Relaxed structures from a DFT study of the step N-H* + Hf(NMe2)4 → N-Hf(NMe2)3* + HNMe2 on AlN(10-10), with one NH2 on each top Al and one H on each top N

They can include metastable forms, forms that only their symmetry keeps from distorting, and reference structures, such as a clean host or a free molecule. Many lattices were held, and may come from another functional. Learned potentials proposed many of the starting structures, and made any amorphous part.

A slab (48 Al, 6 C, 53 H, 1 Hf and 63 N atoms), relaxed in r2SCAN+rVV10 with the first 72 atoms held:
171
Lattice="10.556 0 0 -4.6852 8.7729 0 0 0 28" pbc="T T F"
H 1.182 0.505 4.75
H 3.92 1.971 4.75
H 6.657 3.428 4.75
H -1.161 4.895 4.75
H 1.577 6.352 4.75
H 4.315 7.818 4.75
H 2.739 0.37 5.226
H 5.476 1.83 5.225
H 8.215 3.294 5.226
H 0.396 4.754 5.226
H 3.135 6.218 5.226
H 5.872 7.679 5.226
N 1.778 0.233 5.52
N 4.515 1.695 5.52
N 7.253 3.156 5.52
N -0.566 4.62 5.52
N 2.173 6.081 5.521
N 4.91 7.544 5.52
H 8.093 1.277 6.415
H 0.274 2.738 6.415
H 3.012 4.201 6.415
H 5.75 5.662 6.415
H -2.068 7.125 6.415
H 0.67 8.586 6.415
Al 1.391 0.721 7.24
Al 4.128 2.183 7.24
Al 6.866 3.645 7.24
Al -0.952 5.107 7.24
Al 1.786 6.569 7.24
Al 4.524 8.031 7.24
N 8.298 0.921 7.358
N 0.48 2.384 7.357
N 3.218 3.846 7.357
N 5.956 5.308 7.357
N -1.863 6.77 7.357
N 0.875 8.232 7.357
Al 6.633 0.752 8.207
N 3.023 0.95 8.173
Al 9.371 2.214 8.207
N 5.761 2.412 8.173
Al 1.553 3.676 8.207
N -2.057 3.875 8.173
Al 4.29 5.138 8.207
N 0.681 5.337 8.173
Al 7.028 6.6 8.207
N 3.418 6.799 8.173
Al -0.79 8.062 8.207
N -4.4 8.261 8.173
Al 0.003 0.001 9.963
N 6.924 0.212 9.982
Al 2.741 1.463 9.963
N -0.894 1.674 9.982
Al 5.479 2.925 9.963
N 1.844 3.136 9.982
Al -2.339 4.387 9.963
N 4.581 4.598 9.982
Al 0.398 5.849 9.963
N -3.237 6.06 9.982
Al 3.136 7.311 9.963
N -0.499 7.522 9.982
Al 5.278 0.001 10.881
N 1.648 0.214 10.866
Al 8.016 1.463 10.881
N 4.386 1.676 10.866
Al 0.198 2.925 10.881
N 7.124 3.138 10.866
Al 2.936 4.387 10.881
N -0.694 4.6 10.866
Al 5.673 5.849 10.881
N 2.043 6.062 10.866
Al -2.145 7.311 10.881
N 4.781 7.524 10.866
Al 1.37 0.731 12.658
N 8.296 0.944 12.666
Al 4.105 2.192 12.654
N 0.479 2.406 12.668
Al 6.845 3.656 12.653
N 3.213 3.867 12.667
Al -0.971 5.12 12.654
N 5.952 5.331 12.668
Al 1.766 6.58 12.657
N -1.864 6.795 12.669
Al 4.503 8.043 12.656
N 0.872 8.253 12.669
N 5.753 2.403 13.546
N -2.063 3.867 13.547
Al 6.65 0.731 13.564
N 3.014 0.942 13.557
Al -1.166 2.194 13.564
Al 1.57 3.655 13.572
Al 4.305 5.118 13.566
N 0.674 5.329 13.555
Al -3.511 6.584 13.566
N 3.413 6.793 13.557
Al -0.771 8.043 13.577
N 6.144 8.256 13.563
Al 10.543 0.021 15.342
N 6.943 0.216 15.349
Al 2.73 1.483 15.334
Al 5.454 2.945 15.317
Al -2.358 4.415 15.316
Al 0.384 5.873 15.33
N -3.228 6.074 15.349
Al 3.122 7.327 15.334
N -0.889 1.681 15.357
N 1.848 3.141 15.36
N 4.58 4.603 15.35
N -0.486 7.532 15.366
N 1.654 0.191 16.188
N 4.398 1.65 16.17
N 7.122 3.124 16.156
N -0.696 4.579 16.171
N 2.048 6.038 16.179
N 4.784 7.503 16.203
Al 8.018 1.464 16.251
Al 0.216 2.918 16.286
Al 2.953 4.374 16.298
Al 5.697 5.823 16.274
Al -2.12 7.3 16.292
Al 0.637 8.761 16.313
H 1.456 0.539 17.136
H 4.203 1.994 17.12
H 6.883 3.498 17.088
H -0.912 4.921 17.117
H 1.855 6.428 17.114
H 4.617 7.732 17.191
N 0.563 2.43 18.016
N 3.309 3.863 18.014
N 6.069 5.274 17.974
N -1.799 6.777 18.014
N 1.039 8.346 18.03
N 8.326 1.166 18.071
H 9.332 1.063 18.214
H 1.531 2.547 18.308
H 4.271 3.964 18.326
H 7.012 5.478 18.297
H -0.845 6.786 18.354
H 8.109 2.047 18.542
H 0.164 8.289 18.558
H 5.432 5.55 18.712
H -0.014 2.75 18.785
H 2.719 4.157 18.783
H -2.384 7.086 18.782
H 0.831 5.965 19.527
H 10.291 0.343 19.598
Hf 2.335 8.67 19.632
H 6.241 7.472 19.705
N 4.14 7.612 19.965
C 5.475 8.159 20.109
H 5.458 3.308 20.239
H 4.688 1.713 20.364
H 7.936 3.469 20.539
N 6.776 1.688 20.593
H 4.925 5.721 20.55
H 3.158 5.831 20.563
C 0.606 6.231 20.568
H -0.49 6.178 20.697
C 5.494 2.338 20.763
C 4.072 6.391 20.76
N 1.137 7.532 20.898
H 8.825 1.985 20.97
C 7.864 2.504 21.079
H 1.03 5.433 21.208
H 5.74 8.322 21.169
H 5.272 2.532 21.825
H 4.111 6.595 21.844
H 7.752 2.75 22.147
C 0.87 7.837 22.29
H 5.942 0.054 22.545
H -0.212 7.826 22.509
H 1.338 7.103 22.968

A slab (48 Al, 6 C, 53 H, 1 Hf and 63 N atoms), relaxed in rev-vdW-DF2 with the first 72 atoms held:
171
Lattice="10.556 0 0 -4.6852 8.7729 0 0 0 28" pbc="T T F"
H 1.182 0.505 4.75
H 3.92 1.971 4.75
H 6.657 3.428 4.75
H -1.161 4.895 4.75
H 1.577 6.352 4.75
H 4.315 7.818 4.75
H 2.739 0.37 5.226
H 5.476 1.83 5.225
H 8.215 3.294 5.226
H 0.396 4.754 5.226
H 3.135 6.218 5.226
H 5.872 7.679 5.226
N 1.778 0.233 5.52
N 4.515 1.695 5.52
N 7.253 3.156 5.52
N -0.566 4.62 5.52
N 2.173 6.081 5.521
N 4.91 7.544 5.52
H 8.093 1.277 6.415
H 0.274 2.738 6.415
H 3.012 4.201 6.415
H 5.75 5.662 6.415
H -2.068 7.125 6.415
H 0.67 8.586 6.415
Al 1.391 0.721 7.24
Al 4.128 2.183 7.24
Al 6.866 3.645 7.24
Al -0.952 5.107 7.24
Al 1.786 6.569 7.24
Al 4.524 8.031 7.24
N 8.298 0.921 7.358
N 0.48 2.384 7.357
N 3.218 3.846 7.357
N 5.956 5.308 7.357
N -1.863 6.77 7.357
N 0.875 8.232 7.357
Al 6.633 0.752 8.207
N 3.023 0.95 8.173
Al 9.371 2.214 8.207
N 5.761 2.412 8.173
Al 1.553 3.676 8.207
N -2.057 3.875 8.173
Al 4.29 5.138 8.207
N 0.681 5.337 8.173
Al 7.028 6.6 8.207
N 3.418 6.799 8.173
Al -0.79 8.062 8.207
N -4.4 8.261 8.173
Al 0.003 0.001 9.963
N 6.924 0.212 9.982
Al 2.741 1.463 9.963
N -0.894 1.674 9.982
Al 5.479 2.925 9.963
N 1.844 3.136 9.982
Al -2.339 4.387 9.963
N 4.581 4.598 9.982
Al 0.398 5.849 9.963
N -3.237 6.06 9.982
Al 3.136 7.311 9.963
N -0.499 7.522 9.982
Al 5.278 0.001 10.881
N 1.648 0.214 10.866
Al 8.016 1.463 10.881
N 4.386 1.676 10.866
Al 0.198 2.925 10.881
N 7.124 3.138 10.866
Al 2.936 4.387 10.881
N -0.694 4.6 10.866
Al 5.673 5.849 10.881
N 2.043 6.062 10.866
Al -2.145 7.311 10.881
N 4.781 7.524 10.866
Al 1.37 0.729 12.672
N 8.296 0.946 12.679
Al 4.106 2.19 12.668
N 0.477 2.407 12.681
Al 6.846 3.654 12.667
N 3.212 3.869 12.679
Al -0.971 5.118 12.668
N 5.952 5.333 12.68
Al 1.767 6.578 12.67
N -1.865 6.797 12.681
Al 4.504 8.041 12.67
N 0.871 8.255 12.68
Al 6.652 0.728 13.591
N 3.013 0.942 13.585
Al -1.165 2.19 13.595
N 5.751 2.404 13.574
Al 1.572 3.652 13.599
N -2.064 3.867 13.575
Al 4.306 5.114 13.593
N 0.673 5.33 13.583
Al -3.509 6.581 13.593
N 3.413 6.794 13.584
Al -0.769 8.04 13.603
N 6.144 8.257 13.591
Al 10.544 0.018 15.381
N 6.942 0.219 15.386
Al 2.732 1.478 15.374
N -0.891 1.684 15.401
Al 5.456 2.939 15.356
N 1.848 3.143 15.399
Al 8.199 4.41 15.354
N 4.58 4.605 15.389
Al 0.387 5.869 15.368
N -3.228 6.077 15.388
Al 3.123 7.323 15.371
N -0.485 7.535 15.405
N 1.651 0.194 16.248
N 4.397 1.65 16.231
N 7.121 3.125 16.216
N -0.697 4.582 16.23
N 2.047 6.039 16.237
Al 8.018 1.459 16.314
Al 0.218 2.918 16.342
Al 5.699 5.819 16.33
Al -2.117 7.298 16.347
N 4.783 7.503 16.26
Al 2.955 4.371 16.356
Al 0.642 8.757 16.37
H 1.444 0.55 17.202
H 4.187 2.011 17.184
H 6.872 3.514 17.152
H -0.928 4.936 17.179
H 1.842 6.456 17.171
H 4.61 7.756 17.251
N 6.078 5.257 18.04
N 8.324 1.134 18.144
N 0.563 2.427 18.087
N 3.327 3.837 18.078
N -1.794 6.766 18.081
N 1.077 8.322 18.087
H 9.344 1.131 18.303
H 1.545 2.528 18.373
H 4.303 3.95 18.377
H 7.034 5.467 18.352
H -0.832 6.765 18.424
H 8.004 1.976 18.649
H 0.202 8.241 18.632
H 5.445 5.565 18.783
H -2.38 7.103 18.849
H 0 2.812 18.851
H 2.742 4.153 18.855
H 0.956 5.783 19.359
H 10.355 0.331 19.581
Hf 2.389 8.545 19.711
H 6.361 7.483 19.826
N 4.251 7.585 20.112
C 5.572 8.187 20.18
H 4.733 1.703 20.265
H 5.621 3.25 20.394
C 0.767 5.938 20.438
H -0.325 5.795 20.615
H 5.126 5.732 20.735
N 6.775 1.5 20.77
C 5.521 2.231 20.829
H 3.345 5.811 20.872
N 1.227 7.242 20.863
H 8.04 3.199 21.043
H 1.276 5.109 20.986
C 4.267 6.401 20.971
H 5.852 8.451 21.226
H 8.784 1.611 21.422
C 7.843 2.188 21.471
H 5.166 2.354 21.875
H 4.384 6.668 22.046
C 0.961 7.431 22.28
H 7.605 2.339 22.546
H -0.123 7.321 22.51
H 1.278 8.435 22.602
H 1.496 6.683 22.907

A slab (48 Al, 6 C, 53 H, 1 Hf and 63 N atoms), relaxed in PBEsol with the first 72 atoms held:
171
Lattice="10.556 0 0 -4.6852 8.7729 0 0 0 28" pbc="T T F"
H 1.182 0.505 4.75
H 3.92 1.971 4.75
H 6.657 3.428 4.75
H -1.161 4.895 4.75
H 1.577 6.352 4.75
H 4.315 7.818 4.75
H 2.739 0.37 5.226
H 5.476 1.83 5.225
H 8.215 3.294 5.226
H 0.396 4.754 5.226
H 3.135 6.218 5.226
H 5.872 7.679 5.226
N 1.778 0.233 5.52
N 4.515 1.695 5.52
N 7.253 3.156 5.52
N -0.566 4.62 5.52
N 2.173 6.081 5.521
N 4.91 7.544 5.52
H 8.093 1.277 6.415
H 0.274 2.738 6.415
H 3.012 4.201 6.415
H 5.75 5.662 6.415
H -2.068 7.125 6.415
H 0.67 8.586 6.415
Al 1.391 0.721 7.24
Al 4.128 2.183 7.24
Al 6.866 3.645 7.24
Al -0.952 5.107 7.24
Al 1.786 6.569 7.24
Al 4.524 8.031 7.24
N 8.298 0.921 7.358
N 0.48 2.384 7.357
N 3.218 3.846 7.357
N 5.956 5.308 7.357
N -1.863 6.77 7.357
N 0.875 8.232 7.357
Al 6.633 0.752 8.207
N 3.023 0.95 8.173
Al 9.371 2.214 8.207
N 5.761 2.412 8.173
Al 1.553 3.676 8.207
N -2.057 3.875 8.173
Al 4.29 5.138 8.207
N 0.681 5.337 8.173
Al 7.028 6.6 8.207
N 3.418 6.799 8.173
Al -0.79 8.062 8.207
N -4.4 8.261 8.173
Al 0.003 0.001 9.963
N 6.924 0.212 9.982
Al 2.741 1.463 9.963
N -0.894 1.674 9.982
Al 5.479 2.925 9.963
N 1.844 3.136 9.982
Al -2.339 4.387 9.963
N 4.581 4.598 9.982
Al 0.398 5.849 9.963
N -3.237 6.06 9.982
Al 3.136 7.311 9.963
N -0.499 7.522 9.982
Al 5.278 0.001 10.881
N 1.648 0.214 10.866
Al 8.016 1.463 10.881
N 4.386 1.676 10.866
Al 0.198 2.925 10.881
N 7.124 3.138 10.866
Al 2.936 4.387 10.881
N -0.694 4.6 10.866
Al 5.673 5.849 10.881
N 2.043 6.062 10.866
Al -2.145 7.311 10.881
N 4.781 7.524 10.866
Al 1.371 0.729 12.666
N 8.296 0.946 12.674
Al 4.106 2.19 12.662
N 0.477 2.407 12.676
Al 6.845 3.654 12.661
N 3.213 3.868 12.674
Al -0.971 5.119 12.662
N 5.952 5.333 12.675
Al 1.767 6.579 12.665
N -1.864 6.797 12.676
Al 4.503 8.042 12.663
N 0.872 8.255 12.676
Al 6.651 0.729 13.582
N 3.014 0.942 13.573
Al -1.166 2.19 13.584
N 5.752 2.404 13.562
Al 1.571 3.653 13.587
N -2.063 3.867 13.563
Al 4.306 5.116 13.581
N 0.673 5.33 13.571
Al -3.51 6.582 13.581
N 3.413 6.794 13.572
Al -0.768 8.041 13.594
N 6.144 8.257 13.578
Al 5.456 2.939 15.34
Al -2.357 4.41 15.338
Al 10.545 0.019 15.364
N 6.942 0.222 15.374
Al 2.733 1.478 15.357
N -0.893 1.684 15.386
N 1.848 3.144 15.382
N 4.579 4.605 15.372
Al 0.387 5.87 15.353
N -3.228 6.078 15.371
Al 3.122 7.325 15.355
N -0.484 7.537 15.392
N 1.651 0.195 16.228
N 4.396 1.651 16.215
N 7.119 3.131 16.198
N -0.698 4.583 16.212
N 2.047 6.042 16.22
N 4.784 7.503 16.238
Al 8.015 1.465 16.296
Al 0.216 2.919 16.317
Al 2.953 4.374 16.33
Al 5.697 5.821 16.303
Al -2.119 7.3 16.322
Al 0.642 8.76 16.354
H 6.858 3.542 17.127
H 1.834 6.482 17.147
H 1.429 0.573 17.174
H 4.17 2.036 17.159
H -0.942 4.956 17.154
H 4.609 7.762 17.227
N 0.595 2.398 18.043
N 3.347 3.817 18.038
N 6.099 5.243 18.001
N -1.789 6.738 18.045
N 8.328 1.134 18.122
N 1.098 8.311 18.063
H 9.352 1.146 18.276
H 1.586 2.533 18.297
H 4.33 3.958 18.312
H 7.063 5.47 18.287
H -0.821 6.769 18.381
H 7.995 1.964 18.641
H 0.232 8.201 18.619
H 0.046 2.765 18.825
H 2.776 4.135 18.825
H 5.482 5.533 18.767
H -2.376 7.075 18.814
H 0.98 5.809 19.298
H 10.373 0.326 19.48
H 6.335 7.45 19.674
Hf 2.408 8.558 19.682
N 4.261 7.627 20.113
C 5.595 8.18 20.083
H 4.798 1.797 20.175
C 0.821 5.943 20.386
H 5.71 3.289 20.547
H 5.046 5.704 20.633
H -0.261 5.771 20.596
N 6.791 1.473 20.786
C 5.561 2.226 20.848
N 1.262 7.242 20.818
H 1.364 5.112 20.904
H 3.317 5.968 21.038
C 4.299 6.462 20.977
H 5.957 8.43 21.109
H 8.062 3.076 21.379
H 8.742 1.428 21.591
C 7.811 2.023 21.648
H 5.137 2.237 21.877
H 4.611 6.727 22.014
C 1.007 7.41 22.23
H -0.07 7.262 22.473
H 1.295 8.423 22.56
H 7.492 2.036 22.714
H 1.573 6.675 22.85
